Relaxed structures from a DFT study of a vacancy of N at the 180° domain wall on (21-30) in wurtzite AlN

They can include metastable forms and reference structures, such as a clean host or a free molecule. Learned potentials proposed many of the starting structures, and made any amorphous part.

The defect with the wall at one place (Al162N161, charge +3), relaxed in r2SCAN+rVV10:
323
Lattice="14.9181 0 0 0 8.2116 0 -0.0002 2.931 27.5021" pbc="T T T"
N 2.641 0.24 0.373
N 7.612 0.24 0.374
N 12.587 0.241 0.376
Al 4.555 0.25 0.377
Al 9.526 0.251 0.379
Al 14.501 0.25 0.379
N 0.155 1.98 0.712
Al 2.07 1.969 0.713
N 5.126 1.981 0.711
Al 7.04 1.97 0.713
N 10.099 1.98 0.713
Al 12.013 1.969 0.714
N 2.639 5.526 1.396
Al 4.558 5.528 1.399
N 7.61 5.527 1.396
Al 9.529 5.528 1.399
N 12.585 5.527 1.397
Al 14.504 5.528 1.399
N 0.171 7.276 1.706
Al 2.056 7.27 1.695
N 5.141 7.276 1.708
Al 7.026 7.271 1.695
N 10.114 7.276 1.707
Al 11.999 7.271 1.695
N 2.654 2.589 2.386
Al 4.543 2.587 2.375
N 7.625 2.589 2.386
Al 9.514 2.587 2.375
N 12.599 2.59 2.386
Al 14.489 2.587 2.374
N 0.169 4.338 2.724
Al 2.059 4.343 2.711
N 5.14 4.339 2.725
Al 7.03 4.344 2.711
N 10.113 4.339 2.724
Al 12.003 4.344 2.711
N 2.651 7.865 3.399
Al 4.546 7.867 3.394
N 7.621 7.865 3.398
Al 9.517 7.867 3.392
N 12.596 7.866 3.397
Al 14.492 7.867 3.389
N 0.166 1.411 3.735
Al 2.062 1.41 3.727
N 5.136 1.412 3.738
Al 7.032 1.41 3.727
N 10.109 1.412 3.736
Al 12.005 1.41 3.725
N 2.651 4.929 4.418
Al 4.547 4.929 4.407
N 7.622 4.93 4.416
Al 9.517 4.929 4.404
N 12.598 4.93 4.416
Al 14.493 4.929 4.403
N 0.167 6.687 4.746
Al 2.065 6.688 4.735
Al 7.033 6.689 4.736
N 10.109 6.688 4.749
Al 12.006 6.689 4.732
N 5.136 6.688 4.754
N 2.651 1.998 5.432
Al 4.549 1.997 5.417
N 7.622 1.999 5.43
Al 9.518 1.998 5.413
N 12.598 1.999 5.429
Al 14.494 1.997 5.41
Al 12.005 3.755 5.748
N 0.167 3.753 5.767
Al 2.064 3.755 5.752
N 5.135 3.755 5.771
Al 7.032 3.756 5.751
N 10.11 3.755 5.766
N 2.651 7.276 6.449
Al 4.55 7.276 6.433
N 7.619 7.277 6.446
Al 9.515 7.278 6.423
N 12.598 7.278 6.443
Al 14.494 7.278 6.415
N 0.166 0.823 6.781
Al 2.063 0.822 6.76
N 5.134 0.824 6.786
Al 7.029 0.824 6.761
N 10.108 0.824 6.781
Al 12.001 0.824 6.756
Al 4.548 4.343 7.444
Al 9.512 4.344 7.434
Al 14.492 4.341 7.431
N 2.649 4.338 7.468
N 7.619 4.342 7.461
N 12.597 4.342 7.461
N 0.169 6.098 7.786
Al 2.067 6.096 7.772
N 5.13 6.101 7.808
Al 7.026 6.098 7.773
N 10.104 6.1 7.792
Al 11.994 6.098 7.761
Al 14.485 1.414 8.444
N 2.653 1.409 8.479
Al 4.548 1.408 8.463
N 7.622 1.414 8.473
Al 9.509 1.41 8.453
N 12.599 1.417 8.472
N 0.17 3.164 8.818
Al 2.064 3.159 8.794
N 5.138 3.165 8.816
Al 7.026 3.165 8.792
N 10.106 3.165 8.808
Al 11.99 3.166 8.785
Al 14.465 6.707 9.422
N 2.659 6.684 9.504
Al 4.555 6.696 9.489
N 7.619 6.691 9.488
Al 9.499 6.703 9.454
N 12.595 6.693 9.482
N 0.15 8.435 9.799
Al 2.084 8.435 9.779
N 5.116 8.445 9.817
Al 7.04 8.44 9.778
N 10.091 8.44 9.799
Al 12.003 8.442 9.768
Al 9.509 3.783 10.45
Al 14.474 3.795 10.438
N 2.657 3.75 10.494
Al 4.59 3.782 10.474
N 7.601 3.769 10.485
N 12.577 3.779 10.481
N 0.161 5.517 10.781
Al 2.114 5.467 10.781
Al 7.05 5.505 10.802
N 10.086 5.519 10.805
Al 11.993 5.507 10.776
N 5.13 5.52 10.851
Al 0.229 9.086 11.515
Al 10.188 9.054 11.55
N 2.138 9.043 11.602
Al 5.245 9.042 11.577
N 7.147 9.034 11.581
N 12.114 9.046 11.572
Al 2.791 2.547 11.898
N 4.678 2.567 11.938
Al 7.705 2.557 11.901
N 9.625 2.571 11.899
Al 12.638 2.577 11.899
N 14.572 2.602 11.919
Al 0.317 6.371 12.342
Al 10.119 6.165 12.526
N 2.116 6.112 12.623
Al 5.271 6.111 12.615
N 7.207 6.102 12.606
N 12.129 6.121 12.575
Al 2.781 7.878 12.918
N 4.651 7.854 12.923
Al 7.732 7.875 12.909
N 9.623 7.892 12.92
Al 12.656 7.88 12.91
N 14.56 7.925 12.931
Al 0.392 2.821 13.535
Al 10.151 3.085 13.579
N 12.081 3.149 13.598
N 2.164 3.184 13.604
Al 5.279 3.18 13.596
N 7.179 3.186 13.602
Al 2.77 4.941 13.936
N 4.648 4.933 13.939
Al 7.778 4.933 13.938
N 9.782 4.933 13.942
Al 12.006 4.938 13.944
Al 0.28 8.423 14.649
N 7.147 8.45 14.61
Al 10.204 8.448 14.631
N 12.11 8.449 14.617
N 2.166 8.46 14.616
Al 5.263 8.452 14.618
Al 2.801 1.996 14.991
N 4.674 2.005 14.95
Al 7.722 1.993 14.974
N 9.619 1.988 14.972
Al 12.669 1.998 14.974
N 14.586 1.994 14.972
N 2.172 5.518 15.633
Al 5.277 5.514 15.638
N 7.183 5.511 15.622
Al 10.152 5.545 15.739
N 12.086 5.525 15.665
Al 0.411 5.649 16.049
Al 2.802 7.308 15.984
N 4.674 7.274 15.965
Al 7.721 7.29 15.987
N 9.619 7.296 15.987
Al 12.664 7.286 15.99
N 14.577 7.288 15.987
N 2.172 2.586 16.648
N 12.108 2.586 16.648
Al 0.285 2.584 16.681
Al 5.261 2.579 16.668
N 7.146 2.58 16.654
Al 10.202 2.578 16.677
Al 2.803 4.32 17.025
N 4.675 4.347 16.981
Al 7.721 4.335 17.019
N 9.617 4.332 17.016
Al 12.669 4.337 17.018
N 14.579 4.332 17.008
Al 0.264 7.912 17.739
N 2.154 7.859 17.653
Al 5.253 7.863 17.688
N 7.141 7.862 17.668
Al 10.207 7.874 17.704
N 12.111 7.866 17.669
Al 2.763 9.62 18.031
N 4.65 9.62 17.999
Al 7.728 9.62 18.03
N 9.625 9.626 18.016
Al 12.681 9.629 18.033
N 14.586 9.646 18.009
N 2.153 4.928 18.669
Al 5.25 4.934 18.706
N 7.138 4.931 18.686
Al 10.206 4.928 18.727
N 12.108 4.929 18.689
Al 0.262 4.921 18.773
Al 2.757 6.689 19.042
N 4.646 6.689 19.014
Al 7.727 6.69 19.043
N 9.625 6.689 19.025
Al 12.684 6.69 19.047
N 14.593 6.687 19.015
Al 0.262 10.211 19.737
N 2.156 10.207 19.694
Al 5.24 10.208 19.718
N 7.134 10.209 19.7
Al 10.204 10.209 19.73
N 12.103 10.209 19.704
N 4.644 3.756 20.028
N 9.619 3.754 20.048
N 14.581 3.747 20.058
Al 2.755 3.751 20.059
Al 7.722 3.755 20.06
Al 12.681 3.753 20.069
Al 0.262 7.277 20.747
N 2.155 7.274 20.707
Al 5.237 7.277 20.731
N 7.132 7.276 20.713
Al 10.205 7.277 20.741
N 12.105 7.275 20.717
N 4.643 9.035 21.048
Al 2.75 9.033 21.072
Al 7.72 9.034 21.073
N 9.617 9.033 21.058
Al 12.688 9.034 21.077
N 14.587 9.031 21.054
N 2.155 4.343 21.724
Al 5.234 4.343 21.745
N 7.129 4.343 21.73
N 12.1 4.344 21.737
Al 0.26 4.341 21.767
Al 10.202 4.343 21.758
Al 2.748 6.101 22.082
N 4.642 6.101 22.062
Al 7.718 6.101 22.084
N 9.615 6.101 22.071
Al 12.688 6.101 22.089
N 14.587 6.099 22.068
N 2.155 9.621 22.744
N 7.128 9.622 22.747
Al 0.258 9.619 22.768
Al 5.232 9.621 22.761
Al 10.202 9.621 22.768
N 12.101 9.622 22.751
Al 2.748 3.168 23.093
N 4.641 3.169 23.078
Al 7.719 3.169 23.095
N 9.614 3.168 23.088
Al 12.689 3.168 23.1
N 14.586 3.165 23.089
Al 0.259 6.688 23.776
N 2.155 6.686 23.757
Al 5.232 6.688 23.769
N 7.128 6.686 23.76
Al 10.203 6.689 23.775
N 12.101 6.686 23.764
Al 2.748 8.443 24.106
N 4.642 8.445 24.097
Al 7.719 8.443 24.107
N 9.615 8.444 24.103
Al 12.691 8.443 24.11
N 14.588 8.443 24.101
Al 0.262 3.753 24.794
N 2.152 3.759 24.771
Al 5.234 3.754 24.787
N 7.124 3.759 24.774
Al 10.205 3.754 24.793
N 12.096 3.759 24.778
Al 2.75 5.511 25.123
N 4.639 5.51 25.109
Al 7.722 5.511 25.125
N 9.611 5.509 25.114
Al 12.694 5.511 25.128
N 14.584 5.508 25.113
Al 0.265 9.038 25.807
N 2.15 9.033 25.789
Al 5.237 9.039 25.803
N 7.122 9.034 25.791
Al 10.209 9.039 25.807
N 12.095 9.034 25.793
Al 2.735 10.781 26.1
N 4.653 10.783 26.101
Al 7.706 10.782 26.101
N 9.625 10.783 26.105
Al 12.679 10.781 26.104
N 14.599 10.782 26.104
Al 0.251 6.128 26.787
N 2.165 6.117 26.785
Al 5.223 6.129 26.785
N 7.137 6.118 26.786
Al 10.195 6.129 26.788
N 12.11 6.118 26.788
Al 2.738 7.848 27.121
Al 7.709 7.848 27.122
Al 12.682 7.848 27.123
N 4.651 7.858 27.123
N 9.623 7.858 27.125
N 14.596 7.857 27.124

The defect with the wall at one place (Al162N161, charge +3), relaxed in r2SCAN+rVV10:
323
Lattice="14.9181 0 0 0 8.2116 0 -0.0002 2.931 27.5021" pbc="T T T"
N 2.642 0.24 0.372
N 7.613 0.241 0.374
N 12.588 0.241 0.376
Al 4.556 0.25 0.376
Al 9.526 0.25 0.379
Al 14.501 0.25 0.379
N 0.156 1.98 0.713
Al 2.071 1.969 0.713
N 5.127 1.98 0.711
Al 7.041 1.97 0.713
N 10.1 1.98 0.713
Al 12.014 1.969 0.715
N 2.64 5.526 1.395
Al 4.56 5.528 1.398
N 7.611 5.527 1.396
Al 9.531 5.528 1.399
N 12.586 5.527 1.398
Al 14.505 5.527 1.399
N 0.172 7.275 1.706
Al 2.057 7.27 1.693
N 5.143 7.276 1.706
Al 7.028 7.271 1.694
N 10.116 7.276 1.706
Al 12 7.27 1.695
N 2.655 2.588 2.386
Al 4.545 2.587 2.374
N 7.627 2.589 2.386
Al 9.516 2.587 2.375
N 12.601 2.589 2.387
Al 14.49 2.586 2.375
N 0.171 4.337 2.724
Al 2.061 4.343 2.71
N 5.142 4.338 2.724
Al 7.032 4.344 2.711
N 10.115 4.338 2.724
Al 12.005 4.343 2.711
N 2.653 7.866 3.396
Al 4.548 7.867 3.391
N 7.624 7.866 3.396
Al 9.519 7.867 3.39
N 12.598 7.866 3.397
Al 14.493 7.866 3.389
N 0.167 1.41 3.737
Al 2.064 1.41 3.727
N 5.138 1.412 3.737
Al 7.035 1.41 3.727
N 10.112 1.411 3.736
Al 12.008 1.41 3.727
N 2.654 4.929 4.415
Al 4.55 4.929 4.405
N 7.625 4.929 4.415
Al 9.52 4.929 4.404
N 12.6 4.929 4.416
Al 14.495 4.928 4.403
N 0.169 6.686 4.744
Al 2.067 6.688 4.732
N 5.139 6.688 4.749
Al 7.036 6.689 4.733
N 10.112 6.688 4.747
Al 12.009 6.688 4.731
N 2.654 1.997 5.432
Al 4.551 1.998 5.415
N 7.625 1.998 5.43
Al 9.521 1.997 5.413
N 12.601 1.997 5.432
Al 14.497 1.996 5.412
Al 2.067 3.755 5.749
Al 12.009 3.755 5.749
N 0.17 3.752 5.767
N 5.139 3.755 5.77
Al 7.035 3.756 5.75
N 10.113 3.754 5.767
N 2.655 7.276 6.442
Al 4.553 7.276 6.427
N 7.624 7.277 6.441
Al 9.519 7.277 6.42
N 12.601 7.276 6.441
Al 14.496 7.276 6.413
N 0.17 0.819 6.784
Al 2.068 0.82 6.762
N 5.137 0.823 6.784
Al 7.034 0.822 6.762
N 10.113 0.821 6.78
Al 12.008 0.821 6.76
Al 4.554 4.343 7.445
Al 9.518 4.342 7.437
Al 14.497 4.339 7.434
N 2.654 4.343 7.463
N 7.623 4.344 7.461
N 12.601 4.343 7.463
N 0.173 6.1 7.782
Al 2.071 6.103 7.767
N 5.136 6.103 7.801
Al 7.031 6.102 7.77
N 10.109 6.102 7.788
Al 11.999 6.1 7.761
Al 9.512 1.411 8.446
Al 14.495 1.411 8.446
N 2.651 1.403 8.481
Al 4.553 1.411 8.456
N 7.62 1.408 8.474
N 12.601 1.406 8.479
N 0.17 3.166 8.819
Al 2.069 3.159 8.777
N 5.137 3.168 8.819
Al 7.031 3.164 8.785
N 10.108 3.166 8.812
Al 11.999 3.163 8.779
Al 14.474 6.698 9.419
N 2.664 6.693 9.492
Al 4.563 6.692 9.479
N 7.619 6.695 9.484
Al 9.502 6.694 9.451
N 12.596 6.695 9.482
N 0.172 8.432 9.843
Al 2.076 8.446 9.818
N 5.137 8.448 9.833
Al 7.027 8.448 9.81
N 10.102 8.442 9.822
Al 11.981 8.445 9.8
N 2.68 3.746 10.5
Al 4.578 3.76 10.502
N 7.62 3.756 10.502
Al 9.498 3.762 10.477
N 12.599 3.759 10.504
Al 14.472 3.767 10.47
N 0.169 5.508 10.775
Al 2.131 5.477 10.765
N 5.126 5.515 10.841
Al 7.053 5.507 10.793
N 10.086 5.51 10.798
Al 11.999 5.503 10.771
Al 14.441 9.087 11.441
N 2.649 9.044 11.523
N 7.6 9.048 11.503
Al 4.587 9.061 11.495
Al 9.506 9.065 11.467
N 12.562 9.054 11.499
N 0.16 2.584 11.816
Al 2.119 2.574 11.795
Al 7.051 2.574 11.824
N 10.084 2.584 11.829
Al 11.987 2.577 11.803
N 5.131 2.588 11.867
Al 0.348 6.406 12.31
Al 10.129 6.169 12.518
N 2.131 6.116 12.609
Al 5.271 6.11 12.605
N 7.198 6.095 12.599
N 12.115 6.118 12.57
N 4.68 7.839 12.945
Al 7.709 7.854 12.938
N 9.633 7.879 12.937
Al 12.633 7.859 12.94
Al 2.794 7.856 12.959
N 14.563 7.905 12.965
Al 0.321 2.844 13.586
Al 10.12 3.099 13.601
N 2.126 3.192 13.632
Al 5.269 3.192 13.633
N 7.204 3.188 13.617
N 12.128 3.157 13.606
Al 2.761 4.933 13.93
N 4.638 4.934 13.936
Al 7.781 4.931 13.932
N 9.774 4.937 13.938
Al 12.028 4.936 13.943
Al 10.198 8.445 14.627
N 12.097 8.449 14.624
N 2.159 8.462 14.62
Al 5.264 8.456 14.616
N 7.143 8.457 14.617
Al 0.279 8.415 14.654
N 4.659 2.005 14.948
Al 2.785 2.003 14.98
Al 7.726 1.996 14.971
N 9.619 1.984 14.974
Al 12.659 1.996 14.976
N 14.565 1.969 14.996
N 2.17 5.524 15.63
Al 5.271 5.52 15.637
N 7.179 5.514 15.617
Al 10.15 5.547 15.735
N 12.084 5.528 15.664
Al 0.409 5.65 16.049
Al 2.8 7.309 15.991
N 4.672 7.279 15.967
Al 7.718 7.29 15.992
N 9.615 7.297 15.989
Al 12.661 7.287 15.997
N 14.573 7.287 15.997
N 2.165 2.585 16.649
Al 0.28 2.58 16.693
Al 5.255 2.58 16.669
N 7.141 2.58 16.652
Al 10.2 2.579 16.682
N 12.102 2.586 16.653
Al 2.797 4.321 17.022
N 4.67 4.349 16.978
Al 7.716 4.337 17.015
N 9.613 4.335 17.013
Al 12.665 4.337 17.018
N 14.575 4.331 17.006
Al 0.26 7.911 17.744
N 2.151 7.86 17.657
Al 5.249 7.864 17.69
N 7.138 7.864 17.67
Al 10.202 7.874 17.705
N 12.106 7.867 17.673
Al 2.759 9.622 18.032
N 4.646 9.622 17.999
Al 7.723 9.622 18.031
N 9.62 9.627 18.017
Al 12.677 9.629 18.037
N 14.581 9.644 18.018
N 2.15 4.929 18.668
Al 5.246 4.935 18.705
N 7.135 4.932 18.684
Al 10.202 4.929 18.725
N 12.105 4.929 18.689
Al 0.259 4.921 18.774
Al 2.754 6.689 19.044
N 4.643 6.69 19.015
Al 7.724 6.69 19.044
N 9.622 6.689 19.027
Al 12.68 6.69 19.049
N 14.589 6.686 19.02
Al 0.26 10.211 19.742
N 2.153 10.208 19.696
Al 5.237 10.209 19.718
N 7.13 10.21 19.701
Al 10.2 10.21 19.732
N 12.099 10.209 19.707
N 4.642 3.758 20.028
N 9.616 3.755 20.048
N 14.578 3.748 20.059
Al 2.752 3.752 20.059
Al 7.719 3.756 20.059
Al 12.677 3.753 20.07
Al 0.259 7.277 20.749
N 2.153 7.275 20.709
Al 5.234 7.277 20.732
N 7.129 7.276 20.714
Al 10.202 7.277 20.742
N 12.102 7.276 20.72
N 4.641 9.035 21.049
Al 2.748 9.033 21.073
Al 7.717 9.034 21.073
N 9.614 9.033 21.059
Al 12.685 9.034 21.079
N 14.585 9.031 21.058
N 2.152 4.343 21.725
Al 5.232 4.343 21.745
N 7.127 4.344 21.73
N 12.097 4.344 21.738
Al 0.258 4.341 21.768
Al 10.2 4.343 21.758
Al 2.747 6.101 22.084
N 4.64 6.101 22.063
Al 7.716 6.102 22.085
N 9.613 6.101 22.072
Al 12.686 6.101 22.091
N 14.585 6.099 22.071
N 2.153 9.621 22.745
N 7.127 9.622 22.748
Al 0.256 9.619 22.771
Al 5.23 9.621 22.761
Al 10.2 9.621 22.769
N 12.099 9.622 22.753
Al 2.747 3.168 23.093
N 4.64 3.17 23.078
Al 7.717 3.169 23.095
N 9.612 3.168 23.088
Al 12.688 3.168 23.101
N 14.584 3.166 23.09
Al 0.258 6.688 23.777
N 2.154 6.686 23.759
Al 5.231 6.688 23.77
N 7.127 6.686 23.761
Al 10.202 6.689 23.776
N 12.1 6.687 23.766
Al 2.747 8.443 24.107
N 4.641 8.445 24.098
Al 7.718 8.443 24.108
N 9.614 8.444 24.104
Al 12.69 8.443 24.112
N 14.586 8.443 24.103
Al 0.261 3.753 24.795
N 2.151 3.759 24.772
Al 5.234 3.755 24.787
N 7.123 3.76 24.774
Al 10.205 3.754 24.793
N 12.096 3.76 24.779
Al 2.75 5.511 25.124
N 4.638 5.51 25.11
Al 7.721 5.511 25.125
N 9.61 5.509 25.115
Al 12.694 5.511 25.129
N 14.584 5.508 25.114
Al 0.265 9.038 25.808
N 2.15 9.033 25.79
Al 5.237 9.039 25.803
N 7.122 9.034 25.791
Al 10.209 9.039 25.808
N 12.095 9.034 25.794
Al 2.735 10.781 26.1
N 4.653 10.783 26.1
Al 7.706 10.782 26.101
N 9.625 10.783 26.104
Al 12.679 10.781 26.104
N 14.598 10.782 26.105
Al 0.251 6.128 26.788
N 2.165 6.117 26.785
Al 5.223 6.129 26.785
N 7.137 6.118 26.786
Al 10.195 6.128 26.788
N 12.11 6.118 26.789
Al 2.738 7.847 27.121
Al 7.709 7.848 27.122
Al 12.683 7.847 27.124
N 4.651 7.858 27.123
N 9.623 7.857 27.126
N 14.597 7.857 27.125

The defect with the wall at one place (Al162N161, charge +3), relaxed in r2SCAN+rVV10:
323
Lattice="14.9181 0 0 0 8.2116 0 -0.0002 2.931 27.5021" pbc="T T T"
N 2.643 0.24 0.372
N 7.614 0.241 0.376
N 12.588 0.24 0.376
Al 4.557 0.25 0.377
Al 9.528 0.25 0.38
Al 14.502 0.25 0.378
N 0.157 1.98 0.712
Al 2.072 1.97 0.713
N 5.128 1.981 0.712
Al 7.043 1.97 0.715
N 10.101 1.98 0.715
Al 12.015 1.97 0.715
N 2.642 5.527 1.395
Al 4.562 5.528 1.398
N 7.614 5.527 1.398
Al 9.532 5.528 1.401
N 12.587 5.527 1.398
Al 14.507 5.528 1.398
N 0.173 7.276 1.706
Al 2.059 7.271 1.694
N 5.145 7.277 1.708
Al 7.03 7.271 1.698
N 10.117 7.276 1.71
Al 12.002 7.271 1.696
N 2.657 2.59 2.386
Al 4.547 2.587 2.376
N 7.629 2.589 2.389
Al 9.518 2.587 2.377
N 12.603 2.589 2.388
Al 14.492 2.587 2.374
N 0.173 4.338 2.723
Al 2.064 4.345 2.71
N 5.144 4.34 2.726
Al 7.034 4.344 2.713
N 10.117 4.339 2.727
Al 12.007 4.344 2.712
N 2.656 7.867 3.397
Al 4.551 7.868 3.394
N 7.627 7.865 3.402
Al 9.522 7.867 3.395
N 12.6 7.865 3.4
Al 14.496 7.867 3.389
N 0.17 1.411 3.736
Al 2.068 1.411 3.728
N 5.141 1.413 3.74
Al 7.038 1.411 3.731
N 10.114 1.412 3.74
Al 12.01 1.41 3.729
N 2.657 4.931 4.415
Al 4.553 4.931 4.407
N 7.628 4.93 4.419
Al 9.523 4.929 4.407
N 12.603 4.929 4.418
Al 14.498 4.929 4.402
N 0.172 6.687 4.745
Al 2.072 6.69 4.735
Al 7.04 6.689 4.74
Al 12.012 6.688 4.736
N 5.142 6.69 4.754
N 10.116 6.688 4.754
N 2.658 1.999 5.432
Al 4.555 1.999 5.419
N 7.629 1.998 5.436
Al 9.524 1.997 5.418
N 12.604 1.997 5.434
Al 14.501 1.997 5.411
Al 2.071 3.757 5.749
Al 12.011 3.755 5.749
N 0.173 3.753 5.764
N 5.143 3.757 5.772
Al 7.039 3.757 5.755
N 10.117 3.755 5.771
N 2.659 7.28 6.446
Al 4.556 7.279 6.431
Al 9.523 7.276 6.428
N 12.606 7.275 6.449
Al 14.502 7.279 6.413
N 7.628 7.276 6.452
N 0.173 0.822 6.783
Al 2.073 0.825 6.765
N 5.141 0.825 6.79
Al 7.037 0.823 6.77
N 10.116 0.822 6.788
Al 12.011 0.821 6.762
Al 4.557 4.345 7.446
Al 9.521 4.341 7.441
Al 14.501 4.339 7.43
N 2.659 4.347 7.46
N 7.627 4.344 7.465
N 12.606 4.342 7.463
N 0.18 6.096 7.78
Al 2.081 6.104 7.775
N 5.139 6.104 7.806
Al 7.035 6.101 7.785
N 10.118 6.099 7.801
Al 12.009 6.097 7.77
Al 14.501 1.415 8.445
N 2.654 1.416 8.483
Al 4.556 1.414 8.464
N 7.624 1.409 8.485
Al 9.518 1.409 8.457
N 12.605 1.407 8.481
N 0.174 3.173 8.814
Al 2.074 3.176 8.784
N 5.14 3.174 8.822
Al 7.034 3.169 8.793
N 10.113 3.168 8.815
Al 12.003 3.162 8.778
Al 14.504 6.703 9.41
N 2.652 6.692 9.499
Al 4.556 6.694 9.479
N 7.622 6.684 9.503
Al 9.512 6.691 9.46
N 12.613 6.685 9.503
N 0.173 8.443 9.83
Al 7.027 8.443 9.812
N 10.111 8.44 9.831
Al 11.997 8.443 9.797
Al 2.08 8.451 9.809
N 5.131 8.452 9.843
N 2.666 3.779 10.501
Al 4.568 3.762 10.5
N 7.626 3.76 10.509
Al 9.508 3.751 10.483
N 12.603 3.754 10.501
Al 14.481 3.761 10.464
N 0.171 5.512 10.832
Al 2.085 5.526 10.839
Al 7.03 5.511 10.84
N 10.12 5.511 10.843
Al 11.986 5.491 10.79
N 5.141 5.519 10.861
N 2.656 9.047 11.538
Al 4.559 9.043 11.529
N 7.624 9.025 11.529
Al 9.501 9.03 11.501
N 12.61 9.027 11.521
Al 14.481 9.064 11.468
N 0.16 2.583 11.809
Al 2.124 2.596 11.789
Al 7.054 2.569 11.816
N 10.094 2.562 11.821
Al 12.006 2.568 11.8
N 5.128 2.584 11.859
Al 14.378 6.35 12.252
N 2.624 6.114 12.541
Al 4.563 6.13 12.518
N 7.641 6.107 12.539
Al 9.516 6.165 12.468
N 12.598 6.092 12.565
Al 7.042 7.848 12.857
N 0.148 7.894 12.869
Al 2.097 7.858 12.858
N 5.125 7.858 12.871
N 10.109 7.869 12.86
Al 11.998 7.896 12.864
Al 0.309 2.85 13.578
Al 10.137 3.092 13.589
N 2.111 3.194 13.631
Al 5.272 3.191 13.624
N 7.206 3.182 13.609
N 12.127 3.17 13.591
N 9.851 4.944 13.924
Al 11.956 4.969 13.9
Al 2.767 4.91 13.962
N 4.659 4.91 13.963
Al 7.747 4.911 13.957
N 2.154 8.47 14.641
Al 5.242 8.463 14.646
N 7.154 8.456 14.635
N 12.116 8.463 14.639
Al 0.251 8.425 14.676
Al 10.182 8.451 14.658
N 4.651 2.008 14.943
Al 2.78 1.995 14.972
Al 7.726 1.985 14.964
N 9.615 1.989 14.966
Al 12.657 2.009 14.963
N 14.556 1.977 14.989
N 2.15 5.525 15.626
Al 5.272 5.519 15.63
N 7.178 5.515 15.62
N 12.08 5.534 15.643
Al 10.162 5.548 15.735
Al 0.392 5.646 16.042
Al 2.789 7.31 15.976
N 4.659 7.271 15.966
Al 7.718 7.292 15.986
N 9.609 7.291 15.99
Al 12.658 7.288 15.987
N 14.562 7.283 15.996
N 2.162 2.587 16.643
N 7.138 2.581 16.645
N 12.097 2.591 16.645
Al 0.277 2.583 16.689
Al 5.25 2.584 16.664
Al 10.199 2.582 16.679
Al 2.791 4.32 17.022
Al 7.714 4.334 17.017
N 9.61 4.336 17.008
Al 12.658 4.344 17.002
N 14.568 4.33 17.004
N 4.665 4.352 16.978
Al 0.258 7.91 17.742
N 2.147 7.858 17.652
Al 5.244 7.862 17.688
N 7.133 7.86 17.667
Al 10.201 7.874 17.706
N 12.102 7.867 17.669
Al 2.755 9.62 18.026
N 4.643 9.622 17.994
Al 7.718 9.621 18.025
N 9.616 9.627 18.011
Al 12.673 9.631 18.027
N 14.578 9.644 18.012
N 2.145 4.929 18.666
Al 5.242 4.934 18.703
N 7.132 4.931 18.683
Al 10.2 4.929 18.722
N 12.101 4.931 18.68
Al 0.254 4.921 18.77
Al 2.75 6.69 19.04
N 4.639 6.689 19.014
Al 7.72 6.69 19.042
N 9.618 6.689 19.025
Al 12.677 6.691 19.044
N 14.586 6.686 19.017
Al 0.256 10.21 19.737
N 2.151 10.207 19.692
Al 5.234 10.209 19.714
N 7.128 10.209 19.696
Al 10.198 10.21 19.727
N 12.096 10.21 19.701
N 4.639 3.757 20.026
N 9.613 3.755 20.044
N 14.575 3.747 20.056
Al 2.749 3.752 20.056
Al 7.716 3.755 20.058
Al 12.674 3.754 20.063
Al 0.257 7.277 20.746
N 2.151 7.274 20.707
Al 5.232 7.277 20.731
N 7.126 7.276 20.713
Al 10.2 7.277 20.74
N 12.1 7.275 20.716
N 4.639 9.035 21.046
Al 2.745 9.033 21.069
Al 7.715 9.034 21.07
N 9.612 9.034 21.056
Al 12.683 9.034 21.074
N 14.582 9.031 21.054
N 2.15 4.343 21.722
Al 5.23 4.343 21.743
N 7.125 4.343 21.728
N 12.096 4.344 21.733
Al 0.255 4.341 21.765
Al 10.198 4.343 21.755
Al 2.744 6.101 22.081
N 4.639 6.101 22.062
Al 7.715 6.101 22.083
N 9.611 6.101 22.07
Al 12.684 6.101 22.087
N 14.583 6.099 22.068
N 2.152 9.621 22.743
N 7.125 9.622 22.746
N 12.098 9.622 22.749
Al 0.255 9.62 22.767
Al 5.229 9.621 22.759
Al 10.199 9.621 22.766
Al 2.745 3.168 23.092
N 4.639 3.17 23.077
Al 7.716 3.169 23.094
N 9.611 3.169 23.086
Al 12.686 3.168 23.098
N 14.583 3.166 23.087
Al 0.257 6.688 23.775
N 2.153 6.686 23.757
Al 5.231 6.688 23.769
N 7.126 6.686 23.76
Al 10.201 6.689 23.775
N 12.099 6.686 23.763
Al 2.746 8.443 24.105
N 4.641 8.445 24.096
Al 7.718 8.443 24.107
N 9.613 8.445 24.102
Al 12.689 8.443 24.109
N 14.586 8.443 24.101
Al 0.261 3.753 24.793
N 2.151 3.759 24.771
Al 5.233 3.755 24.786
N 7.123 3.76 24.774
Al 10.204 3.754 24.792
N 12.095 3.759 24.776
Al 2.75 5.511 25.123
N 4.638 5.51 25.11
Al 7.721 5.512 25.125
N 9.61 5.509 25.114
Al 12.693 5.511 25.127
N 14.583 5.508 25.113
Al 0.265 9.039 25.806
N 2.15 9.034 25.789
Al 5.238 9.039 25.802
N 7.123 9.034 25.791
Al 10.209 9.039 25.807
N 12.095 9.034 25.793
Al 2.735 10.782 26.099
N 4.654 10.783 26.1
Al 7.706 10.782 26.102
N 9.626 10.783 26.105
Al 12.678 10.782 26.103
N 14.598 10.782 26.104
Al 0.252 6.128 26.787
N 2.166 6.118 26.784
Al 5.224 6.129 26.785
N 7.138 6.118 26.787
Al 10.196 6.128 26.789
N 12.111 6.118 26.788
Al 2.739 7.848 27.12
Al 7.71 7.848 27.123
Al 12.683 7.848 27.123
N 4.652 7.858 27.123
N 9.624 7.858 27.126
N 14.597 7.857 27.124
